Relaxed structures: Fm-3m Rh(111) on P4/mmm MnGa(101)

4 cells of Rh(111) on 1 of MnGa(101), with [10-1] along [010]; the film is strained by +3.1% and −1.6% in the plane and −0.3% along its normal. The learned potential PET-MAD placed the film on the substrate, for up to three pairs of terminations. DFT then relaxed up to 6 Å on each side of the interface, with the rest of the substrate held and the rest of the film rigid, and the same atoms of each slab alone.

The interface (Ga12Mn12Rh24), relaxed in r2SCAN+rVV10:
48
Lattice="2.7659 0 0 0 9.1458 0 0 0 38.4" pbc="T T F"
Mn 0 0.781 7.259
Ga 1.383 3.067 7.259
Mn 0 5.354 7.259
Ga 1.383 7.64 7.259
Ga 1.383 0.167 9.461
Mn 0 2.454 9.461
Ga 1.383 4.74 9.461
Mn 0 7.027 9.461
Ga 1.383 1.84 11.664
Mn 0 4.127 11.664
Ga 1.383 6.413 11.664
Mn 0 8.7 11.664
Mn 0 1.235 13.861
Ga 1.383 3.518 13.865
Mn 0 5.807 13.861
Ga 1.383 8.091 13.866
Ga 1.384 0.602 16.046
Ga 1.384 5.176 16.047
Mn 0.001 2.883 16.063
Mn 0.001 7.454 16.063
Mn 0.001 4.557 18.215
Mn 0.001 9.13 18.213
Ga 1.384 2.281 18.294
Ga 1.384 6.855 18.293
Rh 0.003 1.525 20.329
Rh 1.386 3.823 20.336
Rh 0.003 6.098 20.328
Rh 1.386 8.396 20.335
Rh 1.387 2.266 22.522
Rh 0.004 4.553 22.529
Rh 1.387 6.84 22.522
Rh 0.004 9.129 22.531
Rh 1.388 0.723 24.692
Rh 0.004 3.007 24.691
Rh 1.388 5.295 24.69
Rh 0.005 7.58 24.691
Rh 0.004 1.454 26.874
Rh 1.387 3.74 26.874
Rh 0.004 6.027 26.874
Rh 1.387 8.313 26.874
Rh 1.386 2.186 29.03
Rh 0.003 4.472 29.03
Rh 1.386 6.758 29.03
Rh 0.003 9.045 29.03
Rh 1.389 0.636 31.156
Rh 0.006 2.922 31.156
Rh 1.389 5.208 31.156
Rh 0.006 7.495 31.156

The strained slab of Fm-3m Rh(111) alone (Rh24), relaxed in r2SCAN+rVV10:
24
Lattice="2.7659 0 0 0 9.1458 0 0 0 24" pbc="T T F"
Rh 0.008 1.522 6.615
Rh 1.39 3.808 6.615
Rh 0.008 6.095 6.615
Rh 1.39 8.381 6.615
Rh 1.391 2.258 8.746
Rh 0.008 4.544 8.746
Rh 1.391 6.83 8.746
Rh 0.008 9.117 8.746
Rh 1.391 0.71 10.911
Rh 0.008 2.996 10.911
Rh 1.391 5.283 10.911
Rh 0.008 7.569 10.911
Rh 0.008 1.448 13.097
Rh 1.391 3.734 13.097
Rh 0.008 6.021 13.097
Rh 1.391 8.307 13.097
Rh 1.389 2.18 15.253
Rh 0.006 4.466 15.253
Rh 1.389 6.753 15.253
Rh 0.006 9.039 15.253
Rh 1.392 0.63 17.379
Rh 0.009 2.916 17.379
Rh 1.392 5.203 17.379
Rh 0.009 7.489 17.379
